Relaxed structures: amorphous Si63Mg37 oxynitride with 30% N

A learned potential made each cell by melting and quenching, and DFT then relaxed it at 0 K.

A cell of the glass, with its volume free (Mg16N18O43Si27), relaxed in r2SCAN+rVV10:
104
Lattice="10.8603 0 0 0 10.8603 0 0 0 10.8603" pbc="T T T"
N 9.216 6.626 0.131
Mg 3.684 10.356 0.237
Si 4.916 3.739 0.266
N 3.25 3.781 0.417
O 5.663 10.188 0.422
O 6.745 7.592 0.505
Si 8.329 8.014 0.516
O 8.038 0.913 0.675
O 8.937 3.291 0.827
O 5.944 4.827 0.835
O 0.195 9.153 0.751
Mg 7.984 5.009 0.88
O 5.389 2.251 0.982
Mg 5.243 6.611 1.128
O 2.333 0.672 1.186
O 10.77 1.663 1.173
O 3.051 6.414 1.244
Mg 10.738 6.413 1.441
Si 9.104 1.81 1.473
O 0.987 4.826 1.566
Si 2.59 4.831 1.562
N 8.666 9.041 1.842
Mg 7.091 10.331 1.77
Si 1.082 0.984 2.173
Si 10.302 9.3 2.16
Mg 10.651 3.617 2.435
Si 5.493 2.041 2.639
O 9.307 5.442 2.562
O 0.23 10.586 2.835
O 5.004 6.865 2.918
O 6.363 0.769 3.098
O 9.111 1.894 3.096
O 6.263 3.371 3.141
N 3.261 4.567 3.124
O 10.772 7.979 3.118
N 1.434 2.205 3.333
O 4.141 1.961 3.615
Si 2.839 3.048 3.802
Si 4.154 5.942 3.86
Si 9.335 5.184 4.163
Mg 7.678 1.657 4.37
O 10.497 4.081 4.359
Si 6.398 4.067 4.629
O 7.951 4.455 4.586
O 3.051 6.856 4.645
Si 10.403 7.994 4.742
Mg 0.155 2.304 5
N 5.275 5.24 4.975
O 9.69 9.433 5.06
N 9.488 6.617 5.168
O 2.876 3.295 5.438
O 6.327 2.755 5.632
O 0.917 8.076 5.619
Mg 4.786 1.38 5.742
O 5.563 7.901 5.792
O 8.503 0.926 5.965
Si 2.206 7.101 5.995
Si 5.748 6.392 6.182
Si 9.632 10.564 6.249
O 1.632 5.6 6.324
O 6.124 0.046 6.486
N 0.238 0.491 6.522
O 7.244 5.977 6.605
Si 2.134 4.108 6.662
Si 8.817 6.206 6.729
Mg 4.872 9.397 6.727
N 0.729 3.194 6.909
O 9.306 4.636 6.958
O 3.391 10.727 7.066
N 2.887 7.972 7.246
Si 7.474 0.406 7.345
O 4.327 2.166 7.43
Mg 1.621 9.658 7.399
N 8.656 9.952 7.533
N 4.845 5.96 7.56
Si 0.555 1.638 7.751
Mg 6.066 2.934 7.756
Si 10.403 3.942 7.898
O 2.868 4.194 8.11
Si 3.437 1.057 8.217
N 9.15 7.077 8.164
Si 4.105 7.394 8.244
O 5.146 8.603 8.537
N 7.206 1.495 8.611
O 10.079 2.411 8.558
Si 9.337 8.792 8.614
N 1.833 1.324 8.747
Si 4.127 4.994 8.736
N 0.123 9.136 8.855
O 10.681 4.986 9.103
O 5.147 3.847 9.441
O 8.166 4.671 9.541
Si 9.281 5.878 9.468
O 4.136 0.898 9.711
Mg 8.509 2.676 9.746
N 3.747 6.401 9.656
O 8.311 8.95 9.94
Mg 6.272 8.875 9.993
Si 0.925 8.69 10.244
Mg 6.118 0.954 10.303
N 2.638 8.807 10.422
Mg 2.404 2.031 10.569
O 1.004 6.981 10.575
Si 2.642 7.138 10.685

A cell of the glass, with its volume free (Mg15N18O40Si26), relaxed in r2SCAN+rVV10:
99
Lattice="10.6545 0 0 0 10.6545 0 0 0 10.6545" pbc="T T T"
Si 9.1 10.641 0.008
N 3.364 3.409 0.359
N 8.903 1.525 0.54
O 0.806 7.123 0.525
N 10.065 9.503 0.86
Si 6.536 4.523 1.135
O 9.891 3.943 1.222
O 7.417 5.872 1.158
Si 2.242 7.171 1.267
O 5.011 8.608 1.379
O 2.641 5.632 1.555
Si 3.561 4.308 1.773
Mg 6.581 9.548 1.804
O 5.129 4.7 1.906
Mg 7.809 1.661 2.173
O 7.448 3.592 2.179
O 6.262 0.686 2.423
O 8.094 8.629 2.499
Si 9.599 9.19 2.482
Si 9.047 3.968 2.61
N 2.374 8.128 2.599
O 3.752 1.292 2.911
Mg 7.92 6.729 2.923
O 1.107 1.667 3.008
Mg 4.359 8.047 3.216
O 9.591 10.649 3.222
O 9.228 2.467 3.342
N 2.961 3.79 3.324
O 10.417 8.055 3.28
Si 5.143 0.756 3.61
Si 2.579 2.125 3.647
Si 10.346 1.33 3.72
N 9.154 5.204 3.703
O 6.137 7.017 3.655
Si 1.297 7.688 3.815
N 1.203 5.957 4.221
N 4.895 9.847 4.194
Si 2.726 5.139 4.397
O 3.702 6.43 4.375
O 5.586 1.877 4.77
Si 10.459 5.174 4.792
O 0.42 3.688 5.102
Si 6.007 6.797 5.225
O 10.493 1.254 5.334
N 2.44 1.731 5.323
N 1.459 8.374 5.379
Mg 6.535 3.355 5.661
O 5.653 5.237 5.75
Si 5.389 9.527 5.764
Si 0.95 2.36 5.907
O 3.074 4.555 5.949
N 7.642 7.026 5.905
O 7.115 9.719 5.87
Mg 2.232 10.283 5.927
Mg 3.136 7.259 6.2
N 5.108 7.886 6.185
Mg 4.257 1.822 6.319
N 10.098 5.921 6.399
O 8.106 4.109 6.525
Si 0.379 7.512 6.514
Si 8.041 8.564 6.582
Si 8.362 5.711 6.754
N 4.361 10.444 6.825
Si 4.459 4.697 6.861
N 9.742 8.662 6.921
O 0.958 2.716 7.463
N 5.203 3.321 7.469
O 1.57 7.076 7.539
O 1.004 10.639 7.477
O 4.128 5.95 7.864
Mg 5.833 7.106 7.983
Mg 0.052 4.31 8.137
O 7.273 8.685 8.125
Si 10.434 9.761 8.079
O 7.571 5.845 8.231
Si 4.624 0.026 8.468
Mg 7.385 3.85 8.575
O 6.242 0.473 8.671
Mg 1.637 1.325 8.744
O 3.658 1.256 8.935
N 9.122 10.543 8.899
Mg 2.526 6.381 9.019
Si 7.455 10.078 8.977
O 9.225 3.608 9.296
O 0.624 8.985 9.264
O 1.515 4.801 9.426
O 4.46 9.397 9.45
Mg 4.716 2.899 9.527
O 9.278 7.423 9.834
O 5.767 7.217 9.899
Mg 7.64 6.655 10.071
N 0.782 2.336 10.31
O 6.346 3.825 10.325
Si 1.848 3.571 10.405
Si 4.68 8.2 10.537
Si 10.487 8.189 10.458
Si 9.822 2.817 10.619
O 3.199 7.469 10.556
O 7.487 9.92 10.633

A cell of the glass, with its volume free (Mg16N18O43Si27), relaxed in r2SCAN+rVV10:
104
Lattice="10.6312 0 0 0 10.6312 0 0 0 10.6312" pbc="T T T"
O 3.047 0.192 0.142
N 8.508 7.353 0.143
Mg 1.96 1.863 0.193
Si 6.696 10.311 0.254
O 7.836 3.197 0.438
Mg 3.802 4.01 0.525
Mg 9.612 9.471 0.55
O 1.669 3.981 0.687
O 5.408 2.721 0.854
Si 3.967 6.954 0.927
O 5.644 7.005 0.938
Si 8.971 4.187 0.99
N 3.296 8.455 0.986
O 8.002 10.345 1.215
O 5.42 10.361 1.256
O 0.231 6.663 1.399
Si 3.823 10.018 1.36
O 0.69 9.544 1.464
Si 9.274 6.891 1.604
O 8.496 5.463 1.933
N 10.001 3.298 1.964
O 1.65 1.926 2.14
Si 1.072 3.428 2.093
Mg 1.549 7.907 2.281
O 3.23 6.352 2.371
O 4.038 3.945 2.494
O 8.874 8.05 2.644
Mg 5.458 2.686 2.771
O 3.322 10.436 2.835
Mg 1.224 0.223 3.019
O 9.827 0.854 3.106
Mg 8.404 10.039 3.18
Si 9.361 2.376 3.283
Si 3.178 4.989 3.308
O 7.739 2.678 3.443
N 1.568 4.395 3.444
Mg 7.619 7.241 3.925
O 0.928 7.787 4.137
O 5.632 1.27 4.228
O 6.065 6.305 4.278
O 7.078 9.067 4.444
Mg 4.101 0.064 4.615
O 10.096 3.088 4.597
O 5.878 3.66 4.591
O 3.74 5.312 4.844
Si 6.831 2.199 4.857
Si 0.741 4.034 4.897
O 9.67 9.671 4.9
O 8.106 1.045 5.1
Si 5.452 5.133 5.121
Si 10.332 8.158 5.121
O 1.972 10.571 5.094
O 9.089 7.144 5.221
Mg 2.014 6.694 5.607
O 0.432 5.403 5.694
O 3.166 8.289 5.732
Si 9.068 0.125 5.962
O 1.733 3.328 5.99
Si 6.678 9.069 5.977
Si 1.959 9.462 6.251
N 5.261 9.801 6.428
O 6.815 2.449 6.563
Mg 9.373 5.818 6.581
N 0.589 8.431 6.603
N 6.006 5.147 6.781
O 6.871 7.707 6.886
O 7.887 9.98 6.901
O 10.166 0.729 6.958
Si 4.069 8.796 7.101
Si 2.012 4.192 7.342
Si 6.939 3.845 7.497
O 2.294 5.83 7.483
O 3.564 3.815 7.588
Mg 6.244 0.661 7.685
N 8.584 4.251 7.673
Si 5.977 6.58 7.743
N 2.764 9.667 7.734
O 4.528 1.406 7.867
N 4.439 7.363 8.016
N 9.519 7.064 8.216
O 0.729 3.927 8.344
Si 0.214 8.152 8.303
Si 4.413 2.855 8.538
Mg 8.206 8.731 8.454
Si 10.427 0.678 8.603
Si 9.76 3.642 8.742
Mg 3.095 0.607 8.829
Si 2.974 6.713 8.81
N 6.023 3.393 8.915
O 1.24 1.101 9.138
O 9.543 2.035 9.085
N 10.106 9.657 9.083
N 6.937 6.339 9.154
N 1.51 7.54 9.258
Si 8.695 6.208 9.416
O 3.439 2.655 9.799
N 6.629 9.047 9.779
O 6.736 1.029 9.864
N 9.593 4.815 10.097
N 3.414 5.919 10.28
Si 6.521 2.612 10.367
Mg 1.788 9.253 10.427
Mg 1.089 5.716 10.529
Si 6.749 7.494 10.451

A cell of the glass, with its volume free (Mg15N18O42Si27), relaxed in r2SCAN+rVV10:
102
Lattice="10.5766 0 0 0 10.5766 0 0 0 10.5766" pbc="T T T"
Si 9.948 9.793 0
Si 4.124 0.144 0.318
O 4.261 5.256 0.258
O 10.079 5.883 0.341
N 6.089 7.482 0.261
N 6.776 4.715 0.418
O 3.69 9.086 0.373
Mg 4.141 3.164 0.509
Mg 7.574 0.733 0.6
O 8.663 2.536 0.642
Si 2.761 5.675 0.813
Si 5.646 5.965 0.8
O 0.732 1.801 1.318
O 2.348 4.084 1.271
Si 9.9 7.277 1.294
N 9.3 10.338 1.409
N 3.934 1.039 1.708
O 8.396 7.072 1.753
Si 6.565 4.255 2.05
Si 9.113 3.057 2.113
O 3.053 6.603 2.087
Si 10.398 0.694 2.222
O 6.671 1.16 2.217
Si 1.281 3.138 2.157
O 5.246 3.241 2.232
O 10.447 4 2.204
Mg 6.915 8.121 2.348
N 5.866 5.776 2.531
O 0.23 7.835 2.508
Si 5.203 1.617 2.716
N 7.891 3.831 2.98
O 9.386 1.72 3.092
N 4.82 8.68 3.115
Mg 3.243 10.186 3.142
Si 3.62 7.483 3.332
N 0.92 10.501 3.267
N 1.758 2.699 3.669
Si 0.783 8.821 3.716
O 2.359 8.409 3.754
O 7.198 9.61 3.903
Mg 7.5 0.918 3.99
Si 5.741 6.016 4.223
N 5.153 1.365 4.388
Si 1.512 1.231 4.461
Si 5.871 8.888 4.47
N 4.105 6.409 4.58
O 6.572 7.364 4.567
Si 7.929 3.839 4.692
O 6.507 4.737 4.968
Mg 0.854 3.864 5.135
N 2.726 0.306 5.174
O 0.218 8.653 5.215
O 9.383 4.042 5.333
O 1.475 5.84 5.253
O 7.497 2.405 5.366
O 0.327 1.443 5.54
Si 4.311 0.532 5.626
Si 3.034 5.592 5.619
Mg 5.437 3.057 5.776
N 3.576 4.03 5.866
N 5.115 9.521 5.909
Mg 0.092 6.938 6.172
O 8.822 6.372 6.271
Mg 9.283 2.075 6.542
Mg 0.571 10.257 6.473
O 9.151 0.113 6.876
O 0.701 3.766 7.05
O 4.618 1.43 7.061
O 6.454 7.49 7.17
O 3.286 6.052 7.329
Mg 9.464 4.726 7.398
Si 5.705 8.907 7.376
Si 3.919 4.442 7.478
Si 7.971 6.974 7.473
O 5.5 4.192 7.672
O 8.751 8.326 8.011
O 1.703 9.475 7.995
Si 8.382 9.901 8.005
O 6.759 9.996 7.996
O 8.606 3.071 8.186
O 0.197 6.258 8.157
Si 1.399 3.099 8.325
N 0.837 1.53 8.556
Si 4.187 1.915 8.607
N 3.114 3.32 8.561
O 7.946 5.803 8.603
Mg 2.58 7.657 8.556
O 4.642 8.572 8.626
Mg 6.894 3.828 9.01
Si 1.714 0.183 9.05
N 3.333 0.688 9.471
O 0.581 4.012 9.541
O 8.865 10.501 9.488
Mg 9.781 2.409 9.619
Si 0.576 5.699 9.623
O 5.374 2.336 9.653
N 1.994 6.409 10.132
Si 5.135 8.681 10.236
O 0.935 10.141 10.361
Mg 8.054 6.255 10.469
O 9.858 8.192 10.502
O 5.751 10.217 10.549

A cell of the glass, with its volume free (Mg16N18O41Si26), relaxed in r2SCAN+rVV10:
101
Lattice="10.5711 0 0 0 10.5711 0 0 0 10.5711" pbc="T T T"
O 3.566 10.305 0.061
O 7.258 2.913 0.311
O 8.456 8.809 0.326
Mg 4.063 7.167 0.459
Mg 4.123 1.598 0.626
Mg 9.642 10.251 0.629
O 1.061 10.162 0.72
N 3.757 5.231 0.781
Si 4.894 9.525 0.838
N 5.687 0.373 1.247
O 9.049 6.065 1.346
O 9.893 3.025 1.38
Si 8.32 2.691 1.462
O 8.356 0.977 1.68
O 4.339 8.543 2.032
Si 6.998 0.235 2.242
O 1.909 3.838 2.216
Si 2.819 5.222 2.185
O 3.342 1.564 2.428
O 1.918 6.515 2.369
O 7.355 9.256 2.644
O 10.053 9.423 2.571
Mg 1.155 10.404 2.684
N 8.021 3.382 2.993
Si 2.212 2.487 3.118
Mg 8.146 5.565 3.092
Mg 0.234 6.734 3.209
O 0.829 1.688 3.274
Si 8.782 8.869 3.325
Mg 10.064 3.165 3.451
O 3.861 5.319 3.489
Mg 4.368 7.349 3.523
N 6.693 0.888 3.836
O 5.572 3.473 3.837
O 8.885 7.317 3.765
Mg 4.253 0.49 3.85
O 2.584 9.796 3.928
Si 6.95 2.64 4.044
O 10.212 5.092 4.291
O 2.716 3.022 4.543
Si 5.075 4.852 4.536
N 6.024 6.284 4.464
O 0.715 7.925 4.749
O 8.63 9.616 4.838
Si 2.154 8.62 4.956
Si 7.142 10.314 5.107
O 3.342 7.543 5.159
O 6.099 9.003 5.153
O 7.56 2.9 5.523
O 10.04 3.018 5.639
N 4.486 1.385 5.682
Si 6.241 7.424 5.725
Mg 9.558 7.687 5.735
Si 0.125 4.576 5.809
Si 3.541 2.803 5.93
N 4.544 4.313 6.134
O 1.642 4.985 6.089
Si 8.722 2.091 6.396
O 2.009 9.39 6.432
O 7.77 7.262 6.473
N 7.268 0.611 6.554
Mg 3.223 6.083 6.555
O 9.871 0.893 6.994
Si 5.571 1.134 7.007
Mg 2.941 0.422 7.162
N 2.551 2.41 7.229
N 5.439 7.137 7.235
N 10.001 5.252 7.315
O 10.128 8.661 7.382
Si 5.546 4.056 7.65
N 7.086 4.883 7.671
O 1.645 7.128 7.74
Si 1.123 8.712 7.655
Mg 8.678 9.956 7.724
O 4.721 10.53 7.804
Si 6.972 6.572 7.864
N 8.706 2.74 7.995
N 5.736 2.446 8.051
Si 8.672 4.411 8.13
Si 0.707 5.894 8.411
Mg 5.233 8.832 8.354
Si 9.928 1.61 8.54
O 7.154 9.239 8.553
Si 1.994 2.927 8.667
O 4.548 4.865 8.745
O 1.646 9.811 8.755
N 1.795 4.692 9.114
Mg 7.243 1.869 9.315
N 0.66 2.205 9.313
O 9.026 0.583 9.43
N 7.684 6.83 9.405
O 10.487 6.664 9.646
O 9.12 4.633 9.713
O 3.218 2.883 9.935
Si 3.423 4.558 9.887
Si 7.253 8.417 9.957
Si 9.023 6.214 10.319
O 2.525 7.958 10.283
Si 2.141 9.485 10.329
N 5.577 8.39 10.358
Mg 0.27 3.784 10.565

A cell of the glass, with its volume free (Mg16N18O43Si27), relaxed in r2SCAN+rVV10:
104
Lattice="10.7386 0 0 0 10.7386 0 0 0 10.7386" pbc="T T T"
O 6.761 7.32 0.144
Mg 10.099 7.578 0.099
Si 7.612 0.161 0.192
O 10.715 2.959 0.245
O 4.414 8.542 0.173
N 3.391 0.356 0.283
O 3.253 6.021 0.327
Si 1.916 7.008 0.42
O 8.791 1.289 0.546
N 2.901 3.104 0.492
N 6.001 0.471 0.571
Mg 10.096 4.87 0.786
O 8.053 9.479 0.831
N 1.92 8.657 1.036
Si 3.499 4.511 1.12
Si 3.401 9.547 1.082
O 0.798 6.17 1.22
Si 3.012 1.684 1.412
Mg 5.145 6.94 1.394
Si 7.624 8.01 1.433
N 8.982 7.111 1.712
Mg 10.589 1.5 1.771
N 5.049 4.799 1.88
Si 5.455 0.418 2.234
O 1.684 1.183 2.183
O 4.419 1.758 2.399
N 4.37 9.793 2.497
O 2.711 4.75 2.619
O 6.546 7.945 2.599
O 9.77 10.593 2.805
O 9.114 2.221 2.926
N 9.879 4.747 2.905
Mg 0.571 9.093 2.95
N 6.798 0.853 3.136
Mg 5.957 3.269 3.05
Si 9.384 6.374 3.205
Si 8.453 0.734 3.314
Si 4.125 5.384 3.265
Mg 1.086 5.52 3.315
N 4.09 7.028 3.273
O 0.008 7.267 3.697
Si 4.057 8.632 3.755
Si 9.259 3.531 3.945
O 2.443 9.053 4.028
O 4.667 4.445 4.507
N 7.648 3.729 4.628
Mg 6.634 7.652 4.595
N 8.477 6.402 4.65
O 8.661 0.681 4.982
O 10.321 2.983 5.042
O 1.801 5.023 5.078
O 4.952 8.847 5.088
Mg 10.61 0.918 5.19
O 0.28 9.575 5.171
O 8.017 8.839 5.305
Mg 9.787 7.865 5.439
Si 1.765 9.021 5.511
Si 7.815 5.174 5.592
Mg 6.853 2.183 5.863
O 6.303 5.861 5.919
Si 7.932 10.269 5.96
Si 4.972 4.887 6.101
O 1.843 7.531 6.054
O 6.499 0.184 6.238
O 1.276 1.563 6.252
Mg 1.024 3.563 6.295
Si 2.138 5.953 6.361
O 2.574 10.008 6.496
O 3.756 5.802 6.639
Mg 4.769 10.155 6.589
O 3.87 1.199 6.912
N 5.377 3.484 6.93
O 8.552 4.9 7.082
Si 2.285 0.766 7.182
N 9.065 10.253 7.284
O 7.898 2.064 7.455
N 1.062 5.387 7.523
O 10.253 7.726 7.515
Si 4.193 2.6 7.799
O 2.669 3.147 7.933
Si 8.649 0.887 8.202
Si 9.348 8.886 8.303
Si 0.251 6.43 8.483
O 5.364 7.617 8.643
O 1.803 0.635 8.713
Mg 6.624 3.089 8.674
O 7.926 8.173 8.651
O 2.879 8.642 8.722
Si 8.525 4.992 8.764
O 7 5.649 8.895
O 4.957 10.179 8.906
O 9.944 1.531 8.967
N 4.961 2.131 9.223
Si 6.794 7.197 9.249
O 7.651 0.237 9.322
Si 4.33 8.692 9.259
N 9.733 5.91 9.504
Mg 1.81 2.535 9.6
O 10.183 9.235 9.641
Mg 1.443 9.605 9.58
N 8.303 3.611 9.739
O 1.135 7.21 9.695
Si 4.837 0.697 10.037
Si 9.378 2.45 10.204
